Relaxed structures from a DFT study of the reaction SiH2* → SiH* + H* (decomposition of an adsorbed fragment; the group's H moves to a surface Si atom that is two bonds from its site) bridging the two atoms of one dimer (Si and Si) on otherwise clean Si(001)-2×1, strained by +1.5% in its plane

They can include metastable forms and reference structures, such as a clean host or a free molecule. Learned potentials proposed many of the starting structures, and made any amorphous part.

A slab (H34Si113), relaxed in r2SCAN+rVV10 with the first 64 atoms held:
147
Lattice="15.6054 0 0 0 15.6054 0 0 0 25" pbc="T T F"
H 1.951 0.807 6
H 5.852 0.807 6
H 9.753 0.807 6
H 13.655 0.807 6
H 1.951 3.094 6
H 5.852 3.094 6
H 9.753 3.094 6
H 13.655 3.094 6
H 1.951 4.708 6
H 5.852 4.708 6
H 9.753 4.708 6
H 13.655 4.708 6
H 1.951 6.996 6
H 5.852 6.996 6
H 9.753 6.996 6
H 13.655 6.996 6
H 1.951 8.61 6
H 5.852 8.61 6
H 9.753 8.61 6
H 13.655 8.61 6
H 1.951 10.897 6
H 5.852 10.897 6
H 9.753 10.897 6
H 13.655 10.897 6
H 1.951 12.511 6
H 5.852 12.511 6
H 9.753 12.511 6
H 13.655 12.511 6
H 1.951 14.798 6
H 5.852 14.798 6
H 9.753 14.798 6
H 13.655 14.798 6
Si 1.951 1.951 6.955
Si 5.852 1.951 6.955
Si 9.753 1.951 6.955
Si 13.655 1.951 6.955
Si 1.951 5.852 6.955
Si 5.852 5.852 6.955
Si 9.753 5.852 6.955
Si 13.655 5.852 6.955
Si 1.951 9.753 6.955
Si 5.852 9.753 6.955
Si 9.753 9.753 6.955
Si 13.655 9.753 6.955
Si 1.951 13.655 6.955
Si 5.852 13.655 6.955
Si 9.753 13.655 6.955
Si 13.655 13.655 6.955
Si 0 1.951 8.3
Si 3.901 1.951 8.3
Si 7.803 1.951 8.3
Si 11.704 1.951 8.3
Si 0 5.852 8.3
Si 3.901 5.852 8.3
Si 7.803 5.852 8.3
Si 11.704 5.852 8.3
Si 0 9.753 8.3
Si 3.901 9.753 8.3
Si 7.803 9.753 8.3
Si 11.704 9.753 8.3
Si 0 13.655 8.3
Si 3.901 13.655 8.3
Si 7.803 13.655 8.3
Si 11.704 13.655 8.3
Si 3.964 0 9.637
Si 7.788 0 9.644
Si 11.768 0 9.639
Si 15.59 0 9.645
Si 3.917 3.9 9.643
Si 7.744 3.901 9.642
Si 11.719 3.898 9.642
Si 15.545 3.899 9.635
Si 3.967 7.803 9.64
Si 7.785 7.803 9.645
Si 11.755 7.803 9.644
Si 15.589 7.803 9.646
Si 3.918 11.705 9.643
Si 7.744 11.705 9.642
Si 11.72 11.707 9.642
Si 15.545 11.706 9.635
Si 1.986 0 10.879
Si 9.788 0 10.878
Si 1.917 3.9 10.878
Si 9.726 3.899 10.886
Si 1.986 7.803 10.879
Si 9.775 7.803 10.894
Si 1.917 11.705 10.878
Si 9.726 11.707 10.886
Si 5.877 0 11.086
Si 13.681 0 11.093
Si 5.825 3.901 11.088
Si 13.63 3.892 11.08
Si 5.878 7.803 11.095
Si 13.675 7.803 11.087
Si 5.824 11.704 11.088
Si 13.63 11.714 11.08
Si 9.753 1.946 12.19
Si 1.949 1.951 12.186
Si 9.723 5.846 12.188
Si 1.951 5.851 12.185
Si 1.952 9.754 12.186
Si 9.723 9.761 12.189
Si 1.949 13.655 12.185
Si 9.753 13.66 12.189
Si 5.845 1.948 12.484
Si 13.653 1.95 12.493
Si 5.854 5.846 12.491
Si 13.671 5.84 12.472
Si 5.854 9.76 12.491
Si 13.67 9.766 12.472
Si 5.846 13.658 12.484
Si 13.653 13.656 12.493
Si 3.779 1.846 13.716
Si 11.583 1.827 13.725
Si 7.912 2.041 13.712
Si 0.118 2.056 13.717
Si 0.122 5.742 13.715
Si 7.928 5.764 13.707
Si 11.591 5.856 13.674
Si 3.784 5.957 13.714
Si 3.784 9.649 13.714
Si 11.591 9.75 13.674
Si 7.928 9.841 13.708
Si 0.122 9.863 13.716
Si 0.118 13.549 13.716
Si 7.913 13.564 13.711
Si 3.779 13.761 13.715
Si 11.583 13.778 13.725
Si 0.999 0 14.439
Si 8.805 -0.001 14.441
Si 2.901 3.903 14.44
Si 10.659 3.851 14.441
Si 0.997 7.802 14.436
Si 2.902 11.703 14.439
Si 10.657 11.755 14.441
Si 8.473 7.803 14.778
Si 10.897 7.803 14.802
Si 3.223 0.001 15.136
Si 0.674 3.899 15.141
Si 8.444 3.897 15.106
Si 3.223 7.803 15.131
Si 0.676 11.706 15.139
Si 8.442 11.709 15.109
Si 11.032 0 15.159
Si 9.671 7.802 16.775
H 9.697 6.566 17.595
H 9.695 9.033 17.601

A slab (H34Si113), relaxed in r2SCAN+rVV10 with the first 64 atoms held:
147
Lattice="15.6054 0 0 0 15.6054 0 0 0 25" pbc="T T F"
H 1.951 0.807 6
H 5.852 0.807 6
H 9.753 0.807 6
H 13.655 0.807 6
H 1.951 3.094 6
H 5.852 3.094 6
H 9.753 3.094 6
H 13.655 3.094 6
H 1.951 4.708 6
H 5.852 4.708 6
H 9.753 4.708 6
H 13.655 4.708 6
H 1.951 6.996 6
H 5.852 6.996 6
H 9.753 6.996 6
H 13.655 6.996 6
H 1.951 8.61 6
H 5.852 8.61 6
H 9.753 8.61 6
H 13.655 8.61 6
H 1.951 10.897 6
H 5.852 10.897 6
H 9.753 10.897 6
H 13.655 10.897 6
H 1.951 12.511 6
H 5.852 12.511 6
H 9.753 12.511 6
H 13.655 12.511 6
H 1.951 14.798 6
H 5.852 14.798 6
H 9.753 14.798 6
H 13.655 14.798 6
Si 1.951 1.951 6.955
Si 5.852 1.951 6.955
Si 9.753 1.951 6.955
Si 13.655 1.951 6.955
Si 1.951 5.852 6.955
Si 5.852 5.852 6.955
Si 9.753 5.852 6.955
Si 13.655 5.852 6.955
Si 1.951 9.753 6.955
Si 5.852 9.753 6.955
Si 9.753 9.753 6.955
Si 13.655 9.753 6.955
Si 1.951 13.655 6.955
Si 5.852 13.655 6.955
Si 9.753 13.655 6.955
Si 13.655 13.655 6.955
Si 0 1.951 8.3
Si 3.901 1.951 8.3
Si 7.803 1.951 8.3
Si 11.704 1.951 8.3
Si 0 5.852 8.3
Si 3.901 5.852 8.3
Si 7.803 5.852 8.3
Si 11.704 5.852 8.3
Si 0 9.753 8.3
Si 3.901 9.753 8.3
Si 7.803 9.753 8.3
Si 11.704 9.753 8.3
Si 0 13.655 8.3
Si 3.901 13.655 8.3
Si 7.803 13.655 8.3
Si 11.704 13.655 8.3
Si 3.938 -0.001 9.636
Si 11.728 0 9.648
Si 15.571 0.002 9.648
Si 3.932 3.896 9.643
Si 7.776 3.904 9.648
Si 11.743 3.908 9.645
Si 15.57 3.9 9.632
Si 3.921 7.805 9.638
Si 7.765 7.807 9.643
Si 11.731 7.802 9.65
Si 15.56 7.799 9.638
Si 3.95 11.708 9.638
Si 11.749 11.701 9.636
Si 15.589 11.702 9.637
Si 7.757 15.601 9.641
Si 7.777 11.705 9.65
Si 1.96 0.001 10.889
Si 1.94 3.895 10.888
Si 9.764 3.923 10.906
Si 1.934 7.803 10.888
Si 9.744 7.822 10.907
Si 1.97 11.703 10.888
Si 9.776 11.713 10.895
Si 9.736 15.601 10.894
Si 13.647 0.003 11.085
Si 5.851 3.884 11.076
Si 13.665 3.899 11.074
Si 5.838 7.813 11.064
Si 13.65 7.783 11.084
Si 5.857 11.723 11.087
Si 13.673 11.697 11.059
Si 5.843 15.594 11.083
Si 1.949 1.948 12.207
Si 9.746 1.957 12.192
Si 1.899 5.849 12.181
Si 9.771 5.886 12.23
Si 1.953 9.753 12.202
Si 9.745 9.771 12.215
Si 2.002 13.654 12.186
Si 9.72 13.653 12.21
Si 5.849 5.851 12.43
Si 13.674 9.751 12.448
Si 5.852 1.937 12.48
Si 13.653 1.954 12.479
Si 13.683 5.83 12.487
Si 5.839 9.76 12.459
Si 13.638 13.641 12.451
Si 5.84 13.664 12.507
Si 3.798 1.836 13.724
Si 7.913 1.832 13.713
Si 11.586 2.026 13.702
Si 0.101 2.059 13.723
Si 0.136 5.844 13.731
Si 3.799 5.85 13.661
Si 11.623 5.766 13.711
Si 7.872 5.896 13.711
Si 0.106 9.645 13.716
Si 7.89 9.789 13.681
Si 11.631 9.754 13.684
Si 3.797 9.861 13.72
Si 0.096 13.65 13.664
Si 11.596 13.56 13.717
Si 3.768 13.656 13.733
Si 7.913 13.7 13.714
Si 1.054 0.039 14.421
Si 2.842 3.854 14.42
Si 8.8 3.878 14.442
Si 2.836 7.844 14.416
Si 1.063 11.66 14.421
Si 10.681 15.587 14.433
Si 11.092 7.788 14.79
Si 8.494 7.852 14.865
Si 10.905 11.641 14.901
Si 8.493 11.723 14.884
Si 0.634 3.932 15.079
Si 11.024 3.896 15.055
Si 0.626 7.766 15.069
Si 3.272 11.737 15.074
Si 3.262 15.569 15.077
Si 8.461 15.576 15.092
H 7.98 11.701 16.283
Si 9.838 7.928 16.748
H 9.795 6.43 16.991

A slab (H34Si113), relaxed in r2SCAN+rVV10 with the first 64 atoms held:
147
Lattice="15.6054 0 0 0 15.6054 0 0 0 25" pbc="T T F"
H 1.951 0.807 6
H 5.852 0.807 6
H 9.753 0.807 6
H 13.655 0.807 6
H 1.951 3.094 6
H 5.852 3.094 6
H 9.753 3.094 6
H 13.655 3.094 6
H 1.951 4.708 6
H 5.852 4.708 6
H 9.753 4.708 6
H 13.655 4.708 6
H 1.951 6.996 6
H 5.852 6.996 6
H 9.753 6.996 6
H 13.655 6.996 6
H 1.951 8.61 6
H 5.852 8.61 6
H 9.753 8.61 6
H 13.655 8.61 6
H 1.951 10.897 6
H 5.852 10.897 6
H 9.753 10.897 6
H 13.655 10.897 6
H 1.951 12.511 6
H 5.852 12.511 6
H 9.753 12.511 6
H 13.655 12.511 6
H 1.951 14.798 6
H 5.852 14.798 6
H 9.753 14.798 6
H 13.655 14.798 6
Si 1.951 1.951 6.955
Si 5.852 1.951 6.955
Si 9.753 1.951 6.955
Si 13.655 1.951 6.955
Si 1.951 5.852 6.955
Si 5.852 5.852 6.955
Si 9.753 5.852 6.955
Si 13.655 5.852 6.955
Si 1.951 9.753 6.955
Si 5.852 9.753 6.955
Si 9.753 9.753 6.955
Si 13.655 9.753 6.955
Si 1.951 13.655 6.955
Si 5.852 13.655 6.955
Si 9.753 13.655 6.955
Si 13.655 13.655 6.955
Si 0 1.951 8.3
Si 3.901 1.951 8.3
Si 7.803 1.951 8.3
Si 11.704 1.951 8.3
Si 0 5.852 8.3
Si 3.901 5.852 8.3
Si 7.803 5.852 8.3
Si 11.704 5.852 8.3
Si 0 9.753 8.3
Si 3.901 9.753 8.3
Si 7.803 9.753 8.3
Si 11.704 9.753 8.3
Si 0 13.655 8.3
Si 3.901 13.655 8.3
Si 7.803 13.655 8.3
Si 11.704 13.655 8.3
Si 11.728 0.001 9.647
Si 15.574 0.004 9.646
Si 3.932 3.895 9.644
Si 7.78 3.902 9.649
Si 11.745 3.906 9.644
Si 15.569 3.901 9.634
Si 3.922 7.806 9.64
Si 7.765 7.807 9.641
Si 11.73 7.801 9.649
Si 15.557 7.799 9.64
Si 3.95 11.707 9.639
Si 7.772 11.706 9.645
Si 11.747 11.701 9.634
Si 15.588 11.701 9.639
Si 3.94 15.604 9.637
Si 7.757 15.602 9.641
Si 1.961 0.001 10.889
Si 1.94 3.896 10.889
Si 9.769 3.92 10.908
Si 1.933 7.803 10.888
Si 9.742 7.815 10.903
Si 1.97 11.702 10.889
Si 9.768 11.707 10.883
Si 9.736 15.601 10.894
Si 13.65 0.011 11.079
Si 5.853 3.882 11.075
Si 13.663 3.905 11.079
Si 5.84 7.813 11.065
Si 13.646 7.785 11.09
Si 5.859 11.72 11.089
Si 13.669 11.693 11.062
Si 5.845 15.593 11.086
Si 1.95 1.949 12.208
Si 9.749 1.954 12.195
Si 1.897 5.85 12.183
Si 9.775 5.879 12.23
Si 1.952 9.752 12.204
Si 9.751 9.768 12.196
Si 9.72 13.647 12.195
Si 2.004 13.654 12.185
Si 5.851 5.848 12.429
Si 13.648 13.648 12.438
Si 5.855 1.937 12.483
Si 13.653 1.958 12.481
Si 13.674 5.834 12.499
Si 5.848 9.757 12.466
Si 13.665 9.752 12.462
Si 5.845 13.661 12.509
Si 3.8 1.837 13.725
Si 7.917 1.834 13.721
Si 11.59 2.049 13.712
Si 0.102 2.061 13.725
Si 0.134 5.847 13.733
Si 11.61 5.779 13.722
Si 3.8 5.85 13.659
Si 7.877 5.885 13.699
Si 0.105 9.643 13.72
Si 7.913 9.777 13.679
Si 11.603 9.754 13.678
Si 3.8 9.859 13.721
Si 11.601 13.604 13.684
Si 0.099 13.652 13.662
Si 3.771 13.656 13.734
Si 7.925 13.704 13.716
Si 1.056 0.042 14.422
Si 10.677 0.013 14.434
Si 2.844 3.856 14.421
Si 8.81 3.874 14.446
Si 2.837 7.843 14.418
Si 1.064 11.659 14.419
Si 11.05 7.787 14.828
Si 10.902 11.68 14.843
Si 8.511 7.832 14.861
Si 8.5 11.723 14.889
Si 0.636 3.934 15.079
Si 11.031 3.909 15.079
Si 0.627 7.766 15.075
Si 3.272 11.736 15.073
Si 3.264 15.569 15.077
Si 8.461 15.578 15.101
H 8.007 11.695 16.296
Si 9.797 7.814 16.793
H 9.775 6.306 16.95

A slab (H34Si113), relaxed in r2SCAN+rVV10 with the first 64 atoms held:
147
Lattice="15.6054 0 0 0 15.6054 0 0 0 25" pbc="T T F"
H 1.951 0.807 6
H 5.852 0.807 6
H 9.753 0.807 6
H 13.655 0.807 6
H 1.951 3.094 6
H 5.852 3.094 6
H 9.753 3.094 6
H 13.655 3.094 6
H 1.951 4.708 6
H 5.852 4.708 6
H 9.753 4.708 6
H 13.655 4.708 6
H 1.951 6.996 6
H 5.852 6.996 6
H 9.753 6.996 6
H 13.655 6.996 6
H 1.951 8.61 6
H 5.852 8.61 6
H 9.753 8.61 6
H 13.655 8.61 6
H 1.951 10.897 6
H 5.852 10.897 6
H 9.753 10.897 6
H 13.655 10.897 6
H 1.951 12.511 6
H 5.852 12.511 6
H 9.753 12.511 6
H 13.655 12.511 6
H 1.951 14.798 6
H 5.852 14.798 6
H 9.753 14.798 6
H 13.655 14.798 6
Si 1.951 1.951 6.955
Si 5.852 1.951 6.955
Si 9.753 1.951 6.955
Si 13.655 1.951 6.955
Si 1.951 5.852 6.955
Si 5.852 5.852 6.955
Si 9.753 5.852 6.955
Si 13.655 5.852 6.955
Si 1.951 9.753 6.955
Si 5.852 9.753 6.955
Si 9.753 9.753 6.955
Si 13.655 9.753 6.955
Si 1.951 13.655 6.955
Si 5.852 13.655 6.955
Si 9.753 13.655 6.955
Si 13.655 13.655 6.955
Si 0 1.951 8.3
Si 3.901 1.951 8.3
Si 7.803 1.951 8.3
Si 11.704 1.951 8.3
Si 0 5.852 8.3
Si 3.901 5.852 8.3
Si 7.803 5.852 8.3
Si 11.704 5.852 8.3
Si 0 9.753 8.3
Si 3.901 9.753 8.3
Si 7.803 9.753 8.3
Si 11.704 9.753 8.3
Si 0 13.655 8.3
Si 3.901 13.655 8.3
Si 7.803 13.655 8.3
Si 11.704 13.655 8.3
Si 7.78 0 9.648
Si 11.75 0.004 9.64
Si 15.568 0.001 9.636
Si 3.918 3.903 9.637
Si 7.758 3.905 9.637
Si 15.556 3.897 9.638
Si 3.948 7.807 9.638
Si 7.777 7.804 9.65
Si 11.741 7.798 9.642
Si 15.585 7.8 9.639
Si 3.938 11.705 9.633
Si 7.763 11.698 9.644
Si 11.732 11.702 9.648
Si 15.575 11.709 9.643
Si 3.936 15.603 9.648
Si 11.728 3.9 9.651
Si 1.942 -0.001 10.889
Si 9.771 0.006 10.894
Si 1.931 3.902 10.887
Si 9.73 3.892 10.897
Si 1.968 7.802 10.888
Si 9.764 7.782 10.906
Si 1.961 11.71 10.888
Si 9.743 11.683 10.904
Si 13.663 0.012 11.083
Si 5.834 3.909 11.06
Si 13.648 3.882 11.087
Si 5.858 7.822 11.085
Si 13.668 7.791 11.065
Si 5.843 11.706 11.075
Si 13.655 11.721 11.077
Si 5.859 15.603 11.085
Si 1.899 1.951 12.186
Si 9.785 1.952 12.212
Si 9.759 5.835 12.216
Si 1.949 5.852 12.201
Si 9.735 9.72 12.225
Si 2.003 9.757 12.181
Si 9.76 13.649 12.191
Si 1.952 13.657 12.207
Si 5.835 5.854 12.45
Si 13.656 9.754 12.431
Si 13.664 1.942 12.508
Si 5.871 1.964 12.452
Si 13.664 5.844 12.46
Si 5.827 9.775 12.489
Si 5.854 13.652 12.479
Si 13.653 13.668 12.48
Si 0.132 1.95 13.733
Si 11.591 1.908 13.716
Si 3.806 1.956 13.663
Si 7.912 2.052 13.72
Si 0.103 5.745 13.719
Si 7.877 5.847 13.689
Si 11.613 5.814 13.684
Si 3.796 5.96 13.715
Si 11.631 9.707 13.709
Si 0.102 9.755 13.66
Si 3.766 9.762 13.731
Si 7.888 9.835 13.711
Si 3.801 13.547 13.723
Si 7.921 13.581 13.701
Si 0.102 13.77 13.723
Si 11.592 13.774 13.713
Si 8.822 0.023 14.432
Si 2.838 3.946 14.421
Si 1.065 7.761 14.415
Si 10.706 11.727 14.439
Si 1.058 11.751 14.42
Si 2.847 15.566 14.421
Si 8.41 7.814 14.798
Si 11.002 3.881 14.888
Si 8.588 3.965 14.928
Si 11.01 7.752 14.868
Si 0.639 0.037 15.076
Si 11.043 0.029 15.093
Si 0.629 3.869 15.072
Si 3.275 7.839 15.068
Si 3.267 11.674 15.078
Si 8.482 11.709 15.053
H 11.518 3.901 16.286
Si 9.67 7.668 16.755
H 9.711 9.168 16.993

A slab (H34Si113), relaxed in r2SCAN+rVV10 with the first 64 atoms held:
147
Lattice="15.6054 0 0 0 15.6054 0 0 0 25" pbc="T T F"
H 1.951 0.807 6
H 5.852 0.807 6
H 9.753 0.807 6
H 13.655 0.807 6
H 1.951 3.094 6
H 5.852 3.094 6
H 9.753 3.094 6
H 13.655 3.094 6
H 1.951 4.708 6
H 5.852 4.708 6
H 9.753 4.708 6
H 13.655 4.708 6
H 1.951 6.996 6
H 5.852 6.996 6
H 9.753 6.996 6
H 13.655 6.996 6
H 1.951 8.61 6
H 5.852 8.61 6
H 9.753 8.61 6
H 13.655 8.61 6
H 1.951 10.897 6
H 5.852 10.897 6
H 9.753 10.897 6
H 13.655 10.897 6
H 1.951 12.511 6
H 5.852 12.511 6
H 9.753 12.511 6
H 13.655 12.511 6
H 1.951 14.798 6
H 5.852 14.798 6
H 9.753 14.798 6
H 13.655 14.798 6
Si 1.951 1.951 6.955
Si 5.852 1.951 6.955
Si 9.753 1.951 6.955
Si 13.655 1.951 6.955
Si 1.951 5.852 6.955
Si 5.852 5.852 6.955
Si 9.753 5.852 6.955
Si 13.655 5.852 6.955
Si 1.951 9.753 6.955
Si 5.852 9.753 6.955
Si 9.753 9.753 6.955
Si 13.655 9.753 6.955
Si 1.951 13.655 6.955
Si 5.852 13.655 6.955
Si 9.753 13.655 6.955
Si 13.655 13.655 6.955
Si 0 1.951 8.3
Si 3.901 1.951 8.3
Si 7.803 1.951 8.3
Si 11.704 1.951 8.3
Si 0 5.852 8.3
Si 3.901 5.852 8.3
Si 7.803 5.852 8.3
Si 11.704 5.852 8.3
Si 0 9.753 8.3
Si 3.901 9.753 8.3
Si 7.803 9.753 8.3
Si 11.704 9.753 8.3
Si 0 13.655 8.3
Si 3.901 13.655 8.3
Si 7.803 13.655 8.3
Si 11.704 13.655 8.3
Si 7.779 -0.001 9.647
Si 11.75 0.003 9.641
Si 15.567 0.002 9.637
Si 3.919 3.904 9.639
Si 7.759 3.904 9.634
Si 11.734 3.899 9.645
Si 15.557 3.898 9.639
Si 3.95 7.806 9.64
Si 7.776 7.805 9.649
Si 11.741 7.799 9.641
Si 15.585 7.8 9.64
Si 3.938 11.704 9.634
Si 7.762 11.699 9.644
Si 11.727 11.704 9.649
Si 15.575 11.71 9.644
Si 3.933 15.601 9.646
Si 9.771 0.005 10.895
Si 1.932 3.903 10.889
Si 9.738 3.898 10.883
Si 1.968 7.802 10.888
Si 9.765 7.79 10.903
Si 1.961 11.709 10.889
Si 9.738 11.686 10.908
Si 1.94 15.604 10.889
Si 13.661 0.012 11.086
Si 5.838 3.912 11.062
Si 13.648 3.886 11.089
Si 5.86 7.82 11.09
Si 13.667 7.792 11.065
Si 5.843 11.701 11.079
Si 13.653 11.724 11.075
Si 5.856 15.595 11.079
Si 1.897 1.951 12.186
Si 9.786 1.959 12.196
Si 9.755 5.837 12.197
Si 1.949 5.853 12.203
Si 9.731 9.726 12.23
Si 2.004 9.756 12.183
Si 1.951 13.656 12.208
Si 9.757 13.651 12.195
Si 5.859 1.957 12.438
Si 13.656 9.758 12.428
Si 13.662 1.944 12.509
Si 13.659 5.848 12.465
Si 5.842 5.854 12.462
Si 5.833 9.772 12.498
Si 5.854 13.647 12.481
Si 13.651 13.669 12.483
Si 0.13 1.95 13.733
Si 11.582 1.902 13.716
Si 3.803 1.953 13.663
Si 7.906 2.003 13.685
Si 0.102 5.746 13.72
Si 11.593 5.828 13.679
Si 7.904 5.851 13.679
Si 3.797 5.962 13.719
Si 11.629 9.721 13.699
Si 0.101 9.756 13.659
Si 3.767 9.759 13.733
Si 7.896 9.827 13.722
Si 3.8 13.545 13.725
Si 7.917 13.556 13.712
Si 0.102 13.768 13.725
Si 11.59 13.772 13.721
Si 2.838 3.946 14.42
Si 1.063 7.762 14.418
Si 1.057 11.75 14.422
Si 10.696 11.732 14.447
Si 2.846 15.564 14.423
Si 8.829 15.593 14.435
Si 8.605 3.926 14.846
Si 8.457 7.818 14.828
Si 11.007 3.882 14.89
Si 10.995 7.773 14.86
Si 0.638 0.037 15.076
Si 11.045 0.027 15.1
Si 0.629 3.869 15.073
Si 3.272 7.839 15.072
Si 3.266 11.672 15.079
Si 8.475 11.697 15.081
H 11.5 3.911 16.296
Si 9.709 7.787 16.792
H 9.733 9.295 16.957

A slab (H34Si113), relaxed in r2SCAN+rVV10 with the first 64 atoms held:
147
Lattice="15.6054 0 0 0 15.6054 0 0 0 25" pbc="T T F"
H 1.951 0.807 6
H 5.852 0.807 6
H 9.753 0.807 6
H 13.655 0.807 6
H 1.951 3.094 6
H 5.852 3.094 6
H 9.753 3.094 6
H 13.655 3.094 6
H 1.951 4.708 6
H 5.852 4.708 6
H 9.753 4.708 6
H 13.655 4.708 6
H 1.951 6.996 6
H 5.852 6.996 6
H 9.753 6.996 6
H 13.655 6.996 6
H 1.951 8.61 6
H 5.852 8.61 6
H 9.753 8.61 6
H 13.655 8.61 6
H 1.951 10.897 6
H 5.852 10.897 6
H 9.753 10.897 6
H 13.655 10.897 6
H 1.951 12.511 6
H 5.852 12.511 6
H 9.753 12.511 6
H 13.655 12.511 6
H 1.951 14.798 6
H 5.852 14.798 6
H 9.753 14.798 6
H 13.655 14.798 6
Si 1.951 1.951 6.955
Si 5.852 1.951 6.955
Si 9.753 1.951 6.955
Si 13.655 1.951 6.955
Si 1.951 5.852 6.955
Si 5.852 5.852 6.955
Si 9.753 5.852 6.955
Si 13.655 5.852 6.955
Si 1.951 9.753 6.955
Si 5.852 9.753 6.955
Si 9.753 9.753 6.955
Si 13.655 9.753 6.955
Si 1.951 13.655 6.955
Si 5.852 13.655 6.955
Si 9.753 13.655 6.955
Si 13.655 13.655 6.955
Si 0 1.951 8.3
Si 3.901 1.951 8.3
Si 7.803 1.951 8.3
Si 11.704 1.951 8.3
Si 0 5.852 8.3
Si 3.901 5.852 8.3
Si 7.803 5.852 8.3
Si 11.704 5.852 8.3
Si 0 9.753 8.3
Si 3.901 9.753 8.3
Si 7.803 9.753 8.3
Si 11.704 9.753 8.3
Si 0 13.655 8.3
Si 3.901 13.655 8.3
Si 7.803 13.655 8.3
Si 11.704 13.655 8.3
Si 3.956 0.003 9.632
Si 15.584 0 9.646
Si 3.92 3.901 9.646
Si 7.743 3.905 9.643
Si 11.718 3.902 9.645
Si 15.547 3.899 9.634
Si 3.963 7.8 9.634
Si 15.592 7.801 9.641
Si 3.918 11.704 9.64
Si 7.751 11.702 9.642
Si 11.73 11.705 9.637
Si 15.551 11.706 9.632
Si 7.784 15.603 9.645
Si 11.758 15.603 9.647
Si 7.788 7.804 9.65
Si 11.751 7.805 9.651
Si 1.98 0.002 10.878
Si 1.918 3.9 10.879
Si 9.723 3.919 10.89
Si 1.986 7.799 10.877
Si 9.776 7.81 10.915
Si 1.921 11.705 10.878
Si 9.742 11.692 10.877
Si 9.777 15.601 10.899
Si 5.867 0.011 11.074
Si 5.826 3.906 11.094
Si 13.634 3.891 11.075
Si 5.871 7.793 11.083
Si 13.683 7.794 11.08
Si 5.826 11.702 11.08
Si 13.642 11.711 11.072
Si 13.676 15.603 11.096
Si 1.948 1.95 12.187
Si 9.743 1.958 12.194
Si 1.955 5.85 12.187
Si 9.724 5.864 12.226
Si 1.955 9.752 12.181
Si 9.739 9.775 12.218
Si 9.761 13.63 12.189
Si 1.946 13.656 12.183
Si 5.846 1.952 12.485
Si 13.655 1.952 12.488
Si 13.677 5.835 12.468
Si 5.864 5.851 12.499
Si 5.838 9.747 12.468
Si 13.689 9.757 12.451
Si 13.657 13.647 12.49
Si 5.821 13.667 12.457
Si 3.779 1.847 13.715
Si 11.582 1.857 13.711
Si 0.117 2.056 13.718
Si 7.908 2.07 13.722
Si 0.125 5.737 13.716
Si 11.619 5.875 13.7
Si 3.788 5.956 13.714
Si 3.783 9.643 13.71
Si 7.89 9.739 13.697
Si 11.646 9.712 13.685
Si 0.129 9.856 13.707
Si 0.12 13.547 13.714
Si 7.881 13.613 13.667
Si 11.584 13.702 13.716
Si 3.773 13.766 13.712
Si 7.923 5.805 13.752
Si 0.998 0 14.439
Si 8.808 0.023 14.425
Si 2.901 3.903 14.439
Si 1 7.795 14.436
Si 2.906 11.702 14.43
Si 10.663 3.886 14.46
Si 10.891 11.673 14.685
Si 8.466 7.802 14.903
Si 11.027 7.818 14.884
Si 8.512 11.681 14.881
Si 3.225 0.003 15.141
Si 0.674 3.897 15.145
Si 8.441 3.919 15.136
Si 3.227 7.8 15.134
Si 0.683 11.701 15.13
Si 11.027 15.59 15.079
H 8.057 11.74 16.297
Si 9.753 8.08 16.828
H 9.75 6.604 17.187
